Relaxed point defects in ScO2Li2F (P-3m1)

Each is one defect in a periodic cell, named by the atoms that it adds and removes. Nearby atoms may have rearranged, and its site needn't be the most stable one. Unless it was free, the lattice is the bulk crystal's, which may come from another functional.

One O vacancy (F16Li32O31Sc16, charge +2), relaxed in r2SCAN:
95
Lattice="9.171 -5.2949 0 7.6425 2.6474 -7.1274 7.6425 2.6474 7.1274" pbc="T T T"
Sc 12.196 -0.001 -7.102
O 13.82 -0.859 -6.011
O 9.124 1.812 -5.998
Li 13.822 0.845 -4.689
Li 7.641 0.972 -4.697
Li 12.164 -1.799 -4.645
Li 10.758 0.864 -4.635
Li 15.084 -1.877 -4.546
Li 18.54 -1.886 -4.536
F 13.722 -2.68 -3.557
F 16.813 -2.577 -3.647
F 6.109 0.033 -3.571
F 9.187 0.023 -3.552
F 12.245 -0.014 -3.568
F 15.338 -0.036 -3.638
F 10.699 -2.644 -3.544
F 10.75 2.617 -3.544
Li 7.615 -0.773 -2.552
Li 12.295 -3.559 -2.52
Li 16.817 -0.887 -2.514
Li 10.727 -0.799 -2.518
Li 13.738 -0.862 -2.427
Li 19.911 -0.885 -2.427
Li 6.102 1.733 -2.423
Li 9.189 1.726 -2.427
Li 12.263 1.744 -2.449
Li 15.26 1.771 -2.427
O 18.353 -1.774 -1.154
O 6.054 -1.733 -1.19
O 12.276 -1.738 -1.174
O 15.283 3.474 -1.174
O 10.661 -4.39 -1.114
O 9.175 -1.818 -1.111
O 15.281 -1.776 -1.136
O 4.576 0.891 -1.119
O 7.64 0.869 -1.141
O 10.703 0.863 -1.125
O 13.755 0.884 -1.127
O 16.82 0.892 -1.136
O 19.878 0.89 -1.142
O 12.246 3.534 -1.127
Sc 7.504 -2.568 -0.195
Sc 10.829 -2.576 -0.173
Sc 13.794 -2.645 0.039
Sc 3.048 0.005 0.013
Sc 6.096 0.026 0.024
Sc 9.171 -0.011 0.012
Sc 12.242 0.025 0.039
Sc 15.297 -0.008 0.003
Sc 18.348 -0.014 -0.01
Sc 21.406 0.004 0.011
Sc 7.656 2.648 -0.008
Sc 10.699 2.648 -0.005
Sc 13.74 2.623 0.038
Sc 16.827 2.613 0.041
O 12.165 -3.513 1.128
O 10.685 -0.95 1.126
O 7.653 -0.949 1.117
O 16.825 -0.889 1.139
O 19.883 -0.879 1.14
O 9.174 1.751 1.14
O 13.807 4.458 1.125
O 4.574 -0.877 1.153
O 13.761 -0.883 1.153
O 6.125 1.757 1.163
O 12.222 1.769 1.169
O 15.286 1.762 1.153
O 18.353 1.759 1.164
Li 12.15 -1.816 2.431
Li 18.32 -1.754 2.456
Li 15.293 -1.748 2.478
Li 4.628 0.837 2.489
Li 10.723 0.93 2.476
Li 13.777 0.871 2.481
Li 16.803 0.865 2.478
Li 7.638 0.951 2.483
Li 12.198 3.487 2.476
Li 9.175 -1.538 2.582
F 10.632 -2.69 3.473
F 13.74 -2.673 3.573
F 6.135 -0.01 3.56
F 9.183 0.043 3.573
F 12.196 -0.01 3.557
F 15.27 0.009 3.583
F 7.637 2.645 3.583
F 10.7 2.646 3.582
Li 13.645 -0.911 4.576
Li 16.81 -0.88 4.643
Li 6.054 1.702 4.607
Li 9.23 1.721 4.609
Li 10.719 -0.851 4.708
Li 12.227 1.766 4.677
O 15.33 -1.743 6.016
O 10.686 0.884 6.011
Sc 7.643 2.501 6.956

One O vacancy (F16Li32O31Sc16), loosely relaxed in r2SCAN:
95
Lattice="9.171 -5.2949 0 7.6425 2.6474 -7.1274 7.6425 2.6474 7.1274" pbc="T T T"
O 13.764 -0.881 -5.985
O 9.166 1.77 -5.986
Li 12.217 -1.765 -4.669
Li 7.642 0.895 -4.677
Li 10.703 0.872 -4.672
Li 13.765 0.881 -4.678
Li 15.217 -1.791 -4.622
Li 18.401 -1.811 -4.621
F 13.756 -2.653 -3.566
F 10.703 -2.647 -3.566
F 6.117 0.005 -3.57
F 9.174 0 -3.567
F 12.227 0.001 -3.57
F 15.28 0.002 -3.555
F 18.343 -0.001 -3.555
F 7.649 2.639 -3.555
F 10.705 2.641 -3.559
Li 12.234 -3.533 -2.466
Li 7.645 -0.875 -2.471
Li 10.702 -0.876 -2.468
Li 13.751 -0.87 -2.453
Li 16.82 -0.88 -2.465
Li 6.123 1.756 -2.457
Li 12.231 1.762 -2.464
Li 15.273 1.762 -2.454
Li 19.878 -0.877 -2.449
Li 9.167 1.75 -2.449
O 6.096 -1.757 -1.165
O 9.172 -1.761 -1.151
O 12.246 -1.757 -1.165
O 15.288 3.51 -1.165
O 10.703 -4.416 -1.15
O 15.287 -1.769 -1.144
O 18.343 -1.766 -1.14
O 4.582 0.881 -1.147
O 7.642 0.877 -1.143
O 10.699 0.88 -1.141
O 13.757 0.88 -1.146
O 16.817 0.881 -1.144
O 19.873 0.883 -1.143
O 12.229 3.529 -1.143
Sc 4.588 -2.644 -0.003
Sc 7.633 -2.644 -0.025
Sc 10.708 -2.645 -0.022
Sc 13.755 -2.649 -0.007
Sc 3.053 0.001 0.001
Sc 6.11 -0.006 -0.006
Sc 9.17 -0.007 0.004
Sc 12.228 -0.005 -0.002
Sc 15.289 -0.003 -0.003
Sc 18.345 0.002 0
Sc 21.403 0.002 0.002
Sc 7.642 2.643 -0.002
Sc 10.699 2.647 -0.002
Sc 13.762 2.648 -0.003
Sc 16.813 2.648 -0.004
O 12.222 -3.529 1.141
O 4.584 -0.882 1.14
O 7.642 -0.891 1.14
O 10.7 -0.894 1.141
O 13.759 -0.885 1.138
O 16.817 -0.886 1.143
O 19.874 -0.883 1.144
O 6.114 1.76 1.14
O 9.173 1.763 1.144
O 12.232 1.762 1.138
O 15.288 1.761 1.138
O 18.346 1.767 1.142
O 13.764 4.416 1.139
Li 12.226 -1.784 2.448
Li 15.285 -1.765 2.456
Li 18.34 -1.765 2.462
Li 9.178 -1.697 2.506
Li 4.594 0.879 2.453
Li 7.634 0.888 2.457
Li 10.709 0.887 2.459
Li 13.759 0.882 2.456
Li 16.814 0.881 2.458
Li 12.228 3.52 2.456
F 13.752 -2.651 3.559
F 6.111 -0.002 3.558
F 9.177 0.003 3.563
F 12.227 -0.002 3.558
F 15.284 -0.001 3.56
F 7.64 2.643 3.56
F 10.702 2.645 3.56
Li 10.714 -0.882 4.672
Li 13.746 -0.883 4.654
Li 16.81 -0.885 4.676
Li 6.109 1.761 4.66
Li 9.177 1.759 4.663
Li 12.228 1.766 4.668
O 15.28 -1.771 5.977
O 10.698 0.881 5.982
Sc 7.642 2.638 7.108

One O vacancy (F16Li32O31Sc16, charge -2), loosely relaxed in r2SCAN:
95
Lattice="9.171 -5.2949 0 7.6425 2.6474 -7.1274 7.6425 2.6474 7.1274" pbc="T T T"
O 13.777 -0.902 -5.961
O 9.21 1.748 -5.957
Li 12.213 -1.761 -4.692
Li 7.648 0.892 -4.695
Li 10.709 0.862 -4.701
Li 13.767 0.87 -4.689
Li 15.222 -1.822 -4.636
Li 18.413 -1.836 -4.632
F 13.761 -2.66 -3.565
F 9.17 0 -3.573
F 12.232 -0.006 -3.571
F 15.268 0.02 -3.532
F 18.373 0.009 -3.533
F 7.654 2.629 -3.541
F 10.7 2.639 -3.547
Li 16.821 -0.868 -2.46
Li 12.223 -3.542 -2.432
Li 7.645 -0.901 -2.441
Li 10.693 -0.899 -2.434
Li 13.737 -0.877 -2.442
Li 19.891 -0.866 -2.438
Li 6.118 1.74 -2.432
Li 9.18 1.733 -2.438
Li 12.228 1.767 -2.441
Li 15.264 1.788 -2.443
O 10.729 -4.436 -1.178
O 6.08 -1.752 -1.229
O 12.238 -1.751 -1.194
O 15.288 -1.765 -1.159
O 9.16 -1.711 -1.185
O 4.586 0.886 -1.158
O 7.635 0.888 -1.16
O 10.707 0.89 -1.161
O 13.742 0.886 -1.152
O 16.809 0.87 -1.16
O 19.853 0.88 -1.164
O 12.217 3.512 -1.168
O 15.271 3.503 -1.205
O 18.339 -1.766 -1.141
Sc 9.182 -5.251 0.007
Sc 7.666 -2.662 0.008
Sc 10.663 -2.685 0.011
Sc 13.733 -2.652 -0.008
Sc 4.616 -2.641 -0.011
Sc 3.059 -0.005 0.014
Sc 6.124 -0.034 -0.008
Sc 9.172 -0.015 -0.001
Sc 12.217 -0.023 -0.01
Sc 15.275 0.005 -0.013
Sc 18.345 0.018 -0.007
Sc 21.409 0.006 -0.004
Sc 7.629 2.639 -0.012
Sc 10.7 2.651 -0.001
Sc 13.769 2.673 -0.015
Sc 16.805 2.673 -0.011
O 13.766 -0.882 1.142
O 16.812 -0.881 1.137
O 19.868 -0.888 1.146
O 9.175 1.774 1.141
O 12.238 1.761 1.138
O 15.293 1.76 1.141
O 12.263 -3.546 1.166
O 4.604 -0.886 1.176
O 7.673 -0.878 1.165
O 10.694 -0.887 1.162
O 6.118 1.761 1.159
O 18.355 1.769 1.163
O 13.764 4.426 1.164
Li 12.21 -1.789 2.443
Li 15.278 -1.77 2.44
Li 18.329 -1.76 2.445
Li 4.601 0.878 2.429
Li 7.622 0.901 2.437
Li 10.705 0.883 2.446
Li 13.748 0.884 2.438
Li 16.814 0.887 2.441
Li 12.229 3.526 2.444
Li 9.16 -1.669 2.491
F 13.752 -2.65 3.549
F 16.814 -2.64 3.548
F 12.219 0.001 3.54
F 15.288 -0.001 3.542
F 10.703 2.644 3.546
F 13.754 2.659 3.542
F 6.115 -0.001 3.553
F 9.18 0.007 3.558
F 18.336 -0.007 3.553
Li 10.726 -0.878 4.694
Li 13.774 -0.877 4.688
Li 16.8 -0.881 4.716
Li 6.117 1.783 4.694
Li 9.179 1.771 4.693
Li 12.232 1.761 4.687
O 15.222 -1.791 5.933
O 10.691 0.874 5.962

One O vacancy (F16Li32O31Sc16, charge -1, atomic moments summing to 0.8 μB), loosely relaxed in r2SCAN:
95
Lattice="9.171 -5.2949 0 7.6425 2.6474 -7.1274 7.6425 2.6474 7.1274" pbc="T T T"
O 13.762 -0.903 -5.98
O 9.191 1.754 -5.978
Li 12.211 -1.769 -4.681
Li 7.644 0.898 -4.686
Li 10.708 0.861 -4.688
Li 13.772 0.873 -4.687
Li 15.209 -1.799 -4.639
Li 18.407 -1.826 -4.637
F 13.757 -2.661 -3.569
F 9.174 -0.004 -3.576
F 12.227 -0.003 -3.573
F 10.705 2.637 -3.558
F 15.266 0.005 -3.539
F 18.357 0.004 -3.54
F 7.653 2.62 -3.541
Li 12.228 -3.541 -2.452
Li 7.647 -0.894 -2.455
Li 10.698 -0.891 -2.451
Li 13.741 -0.877 -2.452
Li 16.822 -0.883 -2.469
Li 19.885 -0.877 -2.45
Li 12.23 1.761 -2.457
Li 15.273 1.768 -2.452
Li 6.125 1.744 -2.449
Li 9.167 1.737 -2.449
O 10.734 -4.441 -1.175
O 6.09 -1.761 -1.196
O 12.249 -1.757 -1.182
O 15.288 -1.769 -1.151
O 9.167 -1.723 -1.181
O 4.592 0.878 -1.156
O 7.64 0.882 -1.151
O 10.703 0.884 -1.152
O 19.862 0.876 -1.153
O 12.224 3.518 -1.155
O 15.285 3.498 -1.184
O 18.345 -1.77 -1.142
O 13.754 0.878 -1.148
O 16.814 0.873 -1.148
Sc 9.171 -5.263 -0.01
Sc 7.673 -2.674 -0.012
Sc 10.669 -2.675 -0.01
Sc 13.741 -2.658 -0.013
Sc 4.607 -2.648 -0.01
Sc 3.057 -0.003 0
Sc 6.121 -0.03 -0.012
Sc 9.176 -0.018 -0.003
Sc 12.218 -0.02 -0.008
Sc 15.284 -0.005 -0.011
Sc 18.343 0.004 -0.004
Sc 21.409 0 -0.006
Sc 7.635 2.639 -0.006
Sc 10.707 2.641 -0.004
Sc 13.764 2.66 -0.013
Sc 16.809 2.66 -0.013
O 12.244 -3.547 1.149
O 4.599 -0.895 1.148
O 7.659 -0.882 1.147
O 10.698 -0.888 1.148
O 13.76 -0.888 1.134
O 16.812 -0.886 1.136
O 19.865 -0.89 1.138
O 6.116 1.753 1.141
O 9.173 1.768 1.138
O 12.236 1.758 1.135
O 15.286 1.76 1.134
O 18.347 1.762 1.144
O 13.754 4.411 1.145
Li 12.222 -1.795 2.44
Li 15.281 -1.773 2.444
Li 4.601 0.873 2.437
Li 7.633 0.887 2.445
Li 13.756 0.879 2.446
Li 16.813 0.882 2.448
Li 12.227 3.52 2.448
Li 18.337 -1.768 2.451
Li 9.182 -1.695 2.493
Li 10.709 0.882 2.451
F 13.75 -2.657 3.548
F 12.226 -0.005 3.548
F 15.288 -0.007 3.545
F 7.642 2.644 3.549
F 10.706 2.639 3.548
F 13.76 2.651 3.545
F 6.113 -0.007 3.552
F 9.182 0 3.559
F 18.342 -0.008 3.55
Li 10.722 -0.88 4.681
Li 13.761 -0.882 4.671
Li 16.805 -0.888 4.692
Li 6.118 1.768 4.675
Li 9.178 1.76 4.678
Li 12.236 1.758 4.675
O 15.238 -1.796 5.941
O 10.702 0.87 5.974

One O vacancy (F16Li32O31Sc16, charge +1, atomic moments summing to 0.4 μB), relaxed in r2SCAN:
95
Lattice="9.171 -5.2949 0 7.6425 2.6474 -7.1274 7.6425 2.6474 7.1274" pbc="T T T"
Sc 12.22 -0.001 -7.116
O 13.794 -0.876 -5.994
O 9.151 1.793 -5.99
Li 12.193 -1.779 -4.659
Li 7.643 0.922 -4.683
Li 10.728 0.864 -4.655
Li 13.787 0.866 -4.679
Li 18.487 -1.855 -4.582
Li 15.137 -1.846 -4.586
F 13.737 -2.665 -3.559
F 10.7 -2.646 -3.561
F 16.815 -2.62 -3.598
F 6.113 0.012 -3.568
F 9.178 0.011 -3.563
F 12.237 -0.009 -3.566
F 15.309 -0.017 -3.595
F 10.725 2.632 -3.553
Li 12.255 -3.546 -2.488
Li 16.817 -0.884 -2.488
Li 7.636 -0.839 -2.504
Li 10.708 -0.848 -2.489
Li 12.244 1.755 -2.456
Li 13.746 -0.867 -2.443
Li 19.888 -0.875 -2.442
Li 6.118 1.745 -2.442
Li 9.172 1.743 -2.442
Li 15.266 1.764 -2.443
O 6.099 -1.758 -1.163
O 12.24 -1.759 -1.157
O 15.285 3.515 -1.156
O 10.689 -4.407 -1.14
O 9.173 -1.781 -1.142
O 15.278 -1.772 -1.139
O 18.345 -1.768 -1.147
O 4.585 0.882 -1.133
O 7.639 0.876 -1.144
O 10.703 0.872 -1.136
O 13.754 0.882 -1.137
O 16.815 0.889 -1.14
O 19.873 0.886 -1.144
O 12.236 3.53 -1.136
Sc 7.587 -2.616 -0.094
Sc 10.755 -2.619 -0.086
Sc 13.767 -2.649 0.014
Sc 3.057 0 0.002
Sc 6.109 0.006 0.01
Sc 9.171 -0.003 0.001
Sc 12.232 0.006 0.017
Sc 15.291 -0.004 -0.001
Sc 18.343 -0.005 -0.005
Sc 21.4 0.001 0.001
Sc 7.647 2.647 -0.006
Sc 10.697 2.647 -0.006
Sc 13.752 2.639 0.016
Sc 16.818 2.636 0.014
O 12.193 -3.528 1.138
O 4.584 -0.882 1.146
O 7.655 -0.918 1.133
O 10.687 -0.918 1.135
O 13.758 -0.885 1.144
O 16.818 -0.886 1.142
O 19.876 -0.882 1.14
O 6.116 1.758 1.149
O 9.172 1.759 1.141
O 15.287 1.765 1.145
O 18.348 1.766 1.15
O 13.78 4.439 1.135
O 12.227 1.765 1.15
Li 12.196 -1.791 2.444
Li 15.287 -1.758 2.465
Li 18.333 -1.762 2.457
Li 9.173 -1.598 2.542
Li 4.613 0.864 2.471
Li 7.635 0.917 2.468
Li 10.715 0.908 2.466
Li 13.765 0.878 2.469
Li 16.808 0.876 2.465
Li 12.212 3.503 2.465
F 10.672 -2.665 3.527
F 13.748 -2.659 3.564
F 6.125 -0.004 3.562
F 9.176 0.023 3.569
F 12.217 -0.004 3.56
F 15.278 0.003 3.565
F 7.64 2.645 3.568
F 10.701 2.645 3.568
Li 13.714 -0.895 4.623
Li 16.812 -0.883 4.649
Li 6.088 1.742 4.638
Li 9.198 1.748 4.64
Li 10.719 -0.876 4.686
Li 12.228 1.765 4.669
O 15.299 -1.76 5.985
O 10.699 0.88 5.996
Sc 7.643 2.585 7.042
